Relaxed structures: Pm-3m LaPd3(100) on P21/m MoTe2(001)

6 cells of LaPd3(100) on 5 of MoTe2(001), with [01-2] along [120]; the film is strained by +4.8% and +0.5% in the plane and −2.4% along its normal. The learned potential PET-MAD placed the film on the substrate, for up to three pairs of terminations. DFT then relaxed up to 6 Å on each side of the interface, with the rest of the substrate held and the rest of the film rigid, and the same atoms of each slab alone.

The interface (18 La, 20 Mo, 54 Pd and 40 Te atoms), relaxed in r2SCAN+rVV10:
132
Lattice="-6.9945 6.3308 0 -10.4918 -6.3308 0 0 0 38.4" pbc="T T F"
Te -13.11 -1.289 7.579
Te -9.613 -1.289 7.579
Te -6.115 -1.29 7.579
Te -2.618 -1.29 7.579
Te -6.115 5.041 7.579
Te -11.364 -4.434 8.149
Te -7.867 -4.434 8.149
Te -11.364 1.897 8.149
Te -7.867 1.897 8.149
Te -4.369 1.897 8.149
Mo -14.86 -1.955 9.529
Mo -11.363 -1.955 9.529
Mo -7.865 -1.955 9.529
Mo -4.368 -1.955 9.529
Mo -7.865 4.376 9.529
Mo -16.613 0.332 9.729
Mo -13.115 0.332 9.729
Mo -9.618 0.332 9.729
Mo -6.121 0.332 9.729
Mo -2.623 0.332 9.729
Te -13.113 -3.527 11.078
Te -9.616 -3.527 11.078
Te -6.119 -3.527 11.078
Te -9.616 2.803 11.078
Te -6.119 2.803 11.078
Te -14.863 -0.332 11.678
Te -11.366 -0.332 11.678
Te -7.869 -0.332 11.678
Te -4.372 -0.332 11.678
Te -0.874 -0.332 11.678
Te -11.333 -2.951 14.609
Te -7.856 -2.998 14.604
Te -11.296 3.37 14.647
Te -7.849 3.364 14.744
Te -4.4 3.363 14.713
Te -16.61 0.116 15.204
Te -9.522 0.204 15.217
Te -6.143 0.179 15.256
Te -2.64 0.232 15.318
Te -13.079 0.252 15.285
Mo -13.052 -2.282 16.549
Mo -6.108 -2.341 16.544
Mo -9.576 -2.299 16.566
Mo -8.043 -4.613 16.748
Mo -9.605 4.03 16.662
Mo -6.125 4.001 16.703
Mo -11.231 -4.59 16.756
Mo -11.147 1.742 16.784
Mo -4.539 1.727 16.845
Mo -7.799 1.737 16.903
Te -11.323 -0.731 18.111
Te -7.824 -0.785 18.163
Te -4.406 -0.785 18.162
Te -14.843 -0.726 18.184
Te -7.888 5.654 18.177
Te -13.087 -3.95 18.574
Te -13.122 2.306 18.553
Te -9.635 -3.871 18.784
Te -9.576 2.402 18.871
Te -6.106 2.364 19.003
Pd -6.209 4.903 20.162
Pd -8.56 -1.989 20.514
Pd -11.436 1.015 20.5
Pd -3.899 -2.205 20.63
Pd -11.389 -1.752 20.557
Pd -7.348 0.443 20.567
Pd -4.501 0.525 20.561
Pd -14.023 -1.296 20.728
Pd -1.725 -0.226 20.668
Pd -8.754 -5.252 20.856
Pd -13.036 -3.925 21.144
Pd -6.402 -3.478 21.093
La -8.627 3.937 22.443
La -9.79 -0.242 22.519
La -5.751 -1.166 22.644
La -4.818 2.925 22.569
La -10.797 -4.452 22.654
La -13.688 0.653 22.788
Pd -16.481 -0.772 22.873
Pd -11.221 2.457 22.904
Pd -8.278 -2.966 23.049
Pd -3.078 0.295 22.977
Pd -12.456 -1.93 23.063
Pd -7.232 1.367 23.125
Pd -8.911 -5.064 24.831
Pd -13.028 -3.995 24.792
Pd -6.224 -3.417 24.831
Pd -10.343 -2.348 24.803
Pd -3.641 -1.828 24.771
Pd -14.516 -1.365 24.837
Pd -7.79 -0.808 24.81
Pd -1.034 -0.283 24.773
Pd -11.738 0.273 24.818
Pd -5.109 0.812 24.834
Pd -9.269 1.886 24.808
Pd -6.615 3.511 24.782
La -10.954 -4.481 26.799
Pd -8.327 -2.898 26.802
Pd -12.407 -1.843 26.802
La -5.709 -1.316 26.799
Pd -16.487 -0.787 26.802
La -9.789 -0.261 26.799
Pd -3.081 0.268 26.802
La -13.869 0.794 26.799
Pd -7.161 1.323 26.802
Pd -11.241 2.378 26.802
La -4.543 2.905 26.799
La -8.623 3.96 26.799
Pd -8.908 -5.007 28.887
Pd -12.989 -3.952 28.887
Pd -6.284 -3.426 28.86
Pd -10.364 -2.371 28.86
Pd -3.663 -1.841 28.887
Pd -14.444 -1.316 28.86
Pd -7.743 -0.786 28.887
Pd -1.038 -0.261 28.86
Pd -11.823 0.269 28.887
Pd -5.118 0.794 28.86
Pd -9.198 1.849 28.86
Pd -6.577 3.434 28.887
Pd -8.325 -2.896 30.619
Pd -12.405 -1.841 30.619
Pd -16.485 -0.786 30.619
Pd -3.079 0.269 30.619
Pd -7.159 1.324 30.619
Pd -11.239 2.38 30.619
La -10.95 -4.473 31.002
La -5.705 -1.307 31.002
La -9.785 -0.252 31.002
La -13.865 0.803 31.002
La -4.539 2.913 31.002
La -8.619 3.968 31.002

The strained slab of Pm-3m LaPd3(100) alone (18 La and 54 Pd atoms), relaxed in r2SCAN+rVV10:
72
Lattice="-6.9945 6.3308 0 -10.4918 -6.3308 0 0 0 24" pbc="T T F"
Pd -9.425 -2.453 6.834
Pd -11.792 -1.199 6.762
Pd -2.264 -0.042 6.819
Pd -6.723 5.337 6.837
Pd -11.591 1.504 6.885
Pd -8.743 -5.066 7.043
Pd -13.08 -3.666 7.001
Pd -6.746 -3.147 6.951
Pd -4.02 -2.159 6.984
Pd -14.492 -1.232 7.099
Pd -7.455 -0.463 7.05
Pd -4.894 0.701 7.138
La -8.565 4.022 8.625
La -10.946 -4.458 8.726
La -9.781 -0.216 8.693
La -4.648 2.98 8.848
La -13.673 0.854 8.865
La -5.681 -1.323 9.031
Pd -7.118 1.355 9.129
Pd -8.29 -2.887 9.233
Pd -12.428 -1.871 9.223
Pd -16.385 -0.676 9.287
Pd -3.091 0.344 9.28
Pd -11.122 2.491 9.287
Pd -8.874 -4.929 11.05
Pd -12.954 -3.911 11.037
Pd -10.334 -2.313 11.014
Pd -7.764 -0.725 11.044
Pd -1.01 -0.224 11.019
Pd -11.73 0.298 11.025
Pd -9.099 1.899 11.006
Pd -6.605 3.486 10.995
Pd -6.256 -3.404 11.098
Pd -3.549 -1.786 11.059
Pd -14.393 -1.274 11.078
Pd -5.114 0.877 11.085
La -10.912 -4.432 13.021
Pd -8.284 -2.848 13.024
Pd -12.364 -1.793 13.024
La -5.666 -1.266 13.021
Pd -16.444 -0.738 13.024
La -9.746 -0.211 13.021
Pd -3.038 0.317 13.024
La -13.826 0.844 13.021
Pd -7.118 1.372 13.024
Pd -11.198 2.427 13.024
La -4.5 2.954 13.021
La -8.58 4.009 13.021
Pd -8.866 -4.957 15.11
Pd -12.946 -3.902 15.11
Pd -6.241 -3.377 15.082
Pd -10.321 -2.322 15.082
Pd -3.62 -1.792 15.11
Pd -14.401 -1.267 15.082
Pd -7.7 -0.737 15.11
Pd -0.995 -0.212 15.082
Pd -11.78 0.318 15.11
Pd -5.075 0.844 15.082
Pd -9.155 1.899 15.082
Pd -6.534 3.484 15.11
Pd -8.282 -2.847 16.841
Pd -12.362 -1.792 16.841
Pd -16.442 -0.736 16.841
Pd -3.036 0.319 16.841
Pd -7.116 1.374 16.841
Pd -11.196 2.429 16.841
La -10.908 -4.423 17.224
La -5.662 -1.258 17.224
La -9.742 -0.203 17.224
La -13.822 0.852 17.224
La -4.496 2.962 17.224
La -8.576 4.018 17.224

The interface (18 La, 20 Mo, 54 Pd and 40 Te atoms), relaxed in r2SCAN+rVV10:
132
Lattice="-6.9945 6.3308 0 -10.4918 -6.3308 0 0 0 38.4" pbc="T T F"
Te -11.366 -2.703 7.609
Te -7.869 -2.703 7.609
Te -11.366 3.628 7.609
Te -7.869 3.628 7.609
Te -4.371 3.628 7.609
Te -16.612 0.441 8.181
Te -13.115 0.441 8.181
Te -9.618 0.441 8.181
Te -6.12 0.441 8.181
Te -2.623 0.441 8.181
Mo -13.113 -2.034 9.557
Mo -9.616 -2.034 9.557
Mo -6.119 -2.034 9.557
Mo -9.616 4.297 9.557
Mo -6.119 4.297 9.557
Mo -11.368 -4.321 9.76
Mo -7.871 -4.321 9.76
Mo -11.368 2.01 9.76
Mo -7.871 2.01 9.76
Mo -4.374 2.01 9.76
Te -14.87 -0.468 11.107
Te -11.373 -0.468 11.107
Te -7.876 -0.468 11.107
Te -4.378 -0.468 11.107
Te -0.881 -0.468 11.107
Te -13.115 -3.659 11.71
Te -9.617 -3.659 11.71
Te -6.12 -3.659 11.71
Te -9.617 2.672 11.71
Te -6.12 2.672 11.71
Te -2.71 -0.007 14.636
Te -16.571 0.09 14.561
Te -13.099 0.03 14.687
Te -9.589 -0.026 14.713
Te -6.117 0.031 14.682
Te -7.788 -3.068 15.234
Te -7.863 3.211 15.224
Te -4.441 3.276 15.188
Te -11.38 -3.158 15.27
Te -11.382 3.191 15.317
Mo -7.818 5.757 16.465
Mo -11.376 -0.666 16.626
Mo -14.897 -0.578 16.596
Mo -9.442 -4.625 16.721
Mo -7.785 -0.617 16.662
Mo -4.439 -0.628 16.657
Mo -2.837 1.694 16.716
Mo -9.56 1.644 16.808
Mo -6.107 1.687 16.813
Mo -13.139 1.638 16.862
Te -9.561 4.13 18.067
Te -6.186 4.236 18.09
Te -13.189 -2.22 18.15
Te -9.585 -2.203 18.194
Te -6.151 -2.217 18.317
Te -11.404 -5.24 18.484
Te -11.338 0.919 18.753
Te -14.959 1.028 18.847
Te -7.843 1.02 18.797
Te -4.348 1.059 18.829
Pd -4.187 -1.32 20.067
Pd -6.097 2.529 20.279
Pd -11.581 -1.536 20.359
Pd -8.16 4.311 20.43
Pd -15.819 -0.912 20.523
Pd -7.692 -2.786 20.59
Pd -10.184 -4.245 20.696
Pd -13.918 -3.117 20.659
Pd -10.446 2.494 20.712
Pd -9.175 -0.166 20.771
Pd -2.2 0.576 20.796
Pd -13.104 1 20.762
La -4.483 0.958 22.46
La -8.334 2.081 22.512
La -5.529 -3.1 22.555
La -13.635 -1.156 22.627
La -0.21 -0.092 22.628
Pd -8.126 -4.811 22.695
La -9.703 -2.218 22.681
Pd -2.904 -1.644 22.651
Pd -11.083 0.509 22.73
Pd -12.227 -3.795 22.797
Pd -7.09 -0.641 22.769
Pd -5.771 3.658 22.766
Pd -4.946 -1.099 24.631
Pd -2.367 0.427 24.628
Pd -13.103 1.022 24.641
Pd -6.403 1.504 24.634
Pd -10.467 2.605 24.623
Pd -10.171 -4.306 24.692
Pd -7.572 -2.722 24.677
Pd -11.656 -1.625 24.712
Pd -15.702 -0.58 24.686
Pd -9.052 -0.031 24.665
Pd -3.788 3.062 24.669
Pd -7.872 4.14 24.661
Pd -8.15 -4.81 26.676
Pd -12.23 -3.755 26.676
La -5.532 -3.228 26.672
La -9.612 -2.173 26.672
Pd -2.904 -1.645 26.676
La -13.692 -1.118 26.672
Pd -6.984 -0.59 26.676
La -0.286 -0.063 26.672
Pd -11.064 0.466 26.676
La -4.366 0.992 26.672
La -8.446 2.047 26.672
Pd -5.818 3.631 26.676
Pd -10.187 -4.284 28.733
Pd -4.941 -1.118 28.733
Pd -9.021 -0.063 28.733
Pd -13.101 0.992 28.733
Pd -3.775 3.102 28.733
Pd -7.855 4.157 28.733
Pd -7.566 -2.699 28.761
Pd -11.646 -1.644 28.761
Pd -15.726 -0.589 28.761
Pd -2.32 0.467 28.761
Pd -6.4 1.522 28.761
Pd -10.48 2.577 28.761
Pd -8.148 -4.809 30.492
Pd -12.228 -3.753 30.492
Pd -2.902 -1.643 30.492
Pd -6.982 -0.588 30.492
Pd -11.062 0.467 30.492
Pd -5.816 3.632 30.492
La -5.528 -3.22 30.875
La -9.608 -2.165 30.875
La -13.688 -1.11 30.875
La -0.282 -0.055 30.875
La -4.362 1.001 30.875
La -8.442 2.056 30.875

The interface (18 La, 20 Mo, 54 Pd and 40 Te atoms), relaxed in r2SCAN+rVV10:
132
Lattice="-6.9945 6.3308 0 -10.4918 -6.3308 0 0 0 38.4" pbc="T T F"
Te -11.366 -2.703 7.462
Te -7.869 -2.703 7.462
Te -11.366 3.628 7.462
Te -7.869 3.628 7.462
Te -4.371 3.628 7.462
Te -16.612 0.441 8.035
Te -13.115 0.441 8.035
Te -9.618 0.441 8.035
Te -6.12 0.441 8.035
Te -2.623 0.441 8.035
Mo -13.113 -2.034 9.411
Mo -9.616 -2.034 9.411
Mo -6.119 -2.034 9.411
Mo -9.616 4.297 9.411
Mo -6.119 4.297 9.411
Mo -11.368 -4.321 9.614
Mo -7.871 -4.321 9.614
Mo -11.368 2.01 9.614
Mo -7.871 2.01 9.614
Mo -4.374 2.01 9.614
Te -14.87 -0.468 10.961
Te -11.373 -0.468 10.961
Te -7.876 -0.468 10.961
Te -4.378 -0.468 10.961
Te -0.881 -0.468 10.961
Te -13.115 -3.659 11.564
Te -9.617 -3.659 11.564
Te -6.12 -3.659 11.564
Te -9.617 2.672 11.564
Te -6.12 2.672 11.564
Te -9.59 0.011 14.428
Te -13.055 0.164 14.422
Te -6.124 -0.025 14.453
Te -2.731 -0.002 14.535
Te -16.7 0.008 14.671
Te -4.277 3.32 14.887
Te -11.37 -3.156 15.039
Te -7.943 3.225 15.031
Te -11.48 3.294 15.022
Te -7.912 -3.191 15.205
Mo -14.656 -0.571 16.395
Mo -11.359 -0.639 16.356
Mo -7.854 -0.64 16.417
Mo -5.912 1.772 16.402
Mo -1.132 -0.669 16.536
Mo -4.488 -0.628 16.535
Mo -9.848 1.727 16.48
Mo -2.666 1.712 16.603
Mo -9.79 -4.664 16.744
Mo -13.021 1.698 16.682
Te -6.057 4.228 17.742
Te -13.065 -2.163 17.872
Te -9.664 -2.15 17.968
Te -9.75 4.091 18.089
Te -6.242 -2.177 18.194
Te -7.822 1.312 18.192
Te -11.226 0.869 18.535
Te -14.884 0.853 18.623
Te -4.514 1.242 18.556
Te -1.102 0.95 18.673
La -7.379 4.397 20.75
La -9.723 -3.872 20.882
La -13.809 -2.926 20.917
La -4.368 -0.95 20.883
La -8.614 0.118 20.973
Pd -7.058 -2.362 21.064
Pd -15.287 -0.262 21.133
La -12.743 1.375 21.138
Pd -5.877 1.739 21.132
Pd -1.821 0.743 21.216
Pd -10.001 2.833 21.249
Pd -11.218 -1.328 21.289
Pd -7.897 2.328 22.946
Pd -5.362 3.93 22.913
Pd -10.27 -6.107 22.978
Pd -11.759 -3.46 22.998
Pd -9.094 -1.896 23.03
Pd -2.376 -1.368 22.981
Pd -13.283 -0.821 23.033
Pd -6.478 -0.313 22.963
Pd -3.869 1.267 22.986
Pd -7.743 -4.46 23.054
Pd -5.062 -2.892 23.059
Pd -10.585 0.769 23.054
Pd -11.164 -1.337 25.034
Pd -15.253 -0.288 25.047
Pd -1.839 0.762 25.016
Pd -5.911 1.828 25.026
Pd -9.981 2.877 25.03
La -7.364 4.459 25.04
La -9.742 -3.989 25.09
La -13.806 -2.933 25.057
Pd -7.086 -2.391 25.063
La -4.448 -0.8 25.067
La -8.513 0.254 25.068
La -12.624 1.293 25.109
Pd -10.291 -6.091 27.044
Pd -7.669 -4.511 27.045
Pd -11.749 -3.456 27.045
Pd -5.045 -2.926 27.044
Pd -9.125 -1.871 27.044
Pd -2.423 -1.345 27.045
Pd -13.205 -0.816 27.044
Pd -6.503 -0.29 27.045
Pd -10.584 0.765 27.045
Pd -3.879 1.295 27.044
Pd -7.959 2.35 27.044
Pd -5.338 3.93 27.045
Pd -7.088 -2.4 29.033
Pd -11.168 -1.344 29.033
Pd -15.248 -0.289 29.033
Pd -1.842 0.766 29.033
Pd -5.922 1.821 29.033
Pd -10.002 2.876 29.033
La -9.707 -3.979 29.159
La -13.787 -2.924 29.159
La -4.461 -0.814 29.159
La -8.541 0.241 29.159
La -12.621 1.296 29.159
La -7.375 4.462 29.159
Pd -10.295 -6.09 30.981
Pd -7.672 -4.512 31.001
Pd -11.752 -3.457 31.001
Pd -5.049 -2.924 30.981
Pd -9.129 -1.869 30.981
Pd -2.426 -1.347 31.001
Pd -13.209 -0.814 30.981
Pd -6.506 -0.292 31.001
Pd -10.586 0.763 31.001
Pd -3.883 1.296 30.981
Pd -7.963 2.351 30.981
Pd -5.34 3.929 31.001

The strained slab of Pm-3m LaPd3(100) alone (18 La and 54 Pd atoms), relaxed in r2SCAN+rVV10:
72
Lattice="-6.9945 6.3308 0 -10.4918 -6.3308 0 0 0 24" pbc="T T F"
La -9.73 -3.993 6.979
La -13.81 -2.937 6.979
La -4.484 -0.827 6.979
La -8.564 0.228 6.979
La -12.644 1.283 6.979
La -7.398 4.449 6.979
Pd -7.105 -2.413 7.335
Pd -11.186 -1.358 7.335
Pd -15.266 -0.303 7.335
Pd -1.86 0.752 7.335
Pd -5.94 1.808 7.335
Pd -10.02 2.863 7.335
Pd -10.311 -6.105 9.084
Pd -7.689 -4.523 9.066
Pd -11.769 -3.468 9.066
Pd -5.065 -2.939 9.084
Pd -9.145 -1.884 9.084
Pd -2.443 -1.358 9.066
Pd -13.225 -0.829 9.084
Pd -6.524 -0.302 9.066
Pd -10.604 0.753 9.066
Pd -3.899 1.281 9.084
Pd -7.979 2.336 9.084
Pd -5.358 3.918 9.066
La -9.729 -3.994 11.142
La -13.809 -2.939 11.142
Pd -7.106 -2.412 11.113
Pd -11.186 -1.357 11.113
La -4.483 -0.829 11.142
Pd -15.266 -0.302 11.113
La -8.563 0.226 11.142
Pd -1.86 0.753 11.113
La -12.643 1.281 11.142
Pd -5.94 1.808 11.113
Pd -10.02 2.863 11.113
La -7.397 4.447 11.142
Pd -10.311 -6.104 13.119
Pd -7.689 -4.524 13.12
Pd -11.769 -3.469 13.12
Pd -5.065 -2.939 13.119
Pd -9.145 -1.884 13.119
Pd -2.443 -1.358 13.12
Pd -13.225 -0.829 13.119
Pd -6.523 -0.303 13.12
Pd -10.604 0.752 13.12
Pd -3.899 1.282 13.119
Pd -7.979 2.337 13.119
Pd -5.358 3.917 13.12
Pd -7.108 -2.412 15.107
Pd -11.188 -1.357 15.107
Pd -15.268 -0.302 15.107
Pd -1.862 0.753 15.107
Pd -5.942 1.808 15.107
Pd -10.022 2.863 15.107
La -9.727 -3.992 15.234
La -13.807 -2.937 15.234
La -4.481 -0.827 15.234
La -8.561 0.228 15.234
La -12.641 1.283 15.234
La -7.395 4.449 15.234
Pd -10.315 -6.103 17.056
Pd -7.692 -4.525 17.076
Pd -11.772 -3.47 17.076
Pd -5.069 -2.937 17.056
Pd -9.149 -1.882 17.056
Pd -2.446 -1.36 17.076
Pd -13.229 -0.827 17.056
Pd -6.526 -0.305 17.076
Pd -10.606 0.751 17.076
Pd -3.903 1.283 17.056
Pd -7.983 2.338 17.056
Pd -5.36 3.916 17.076
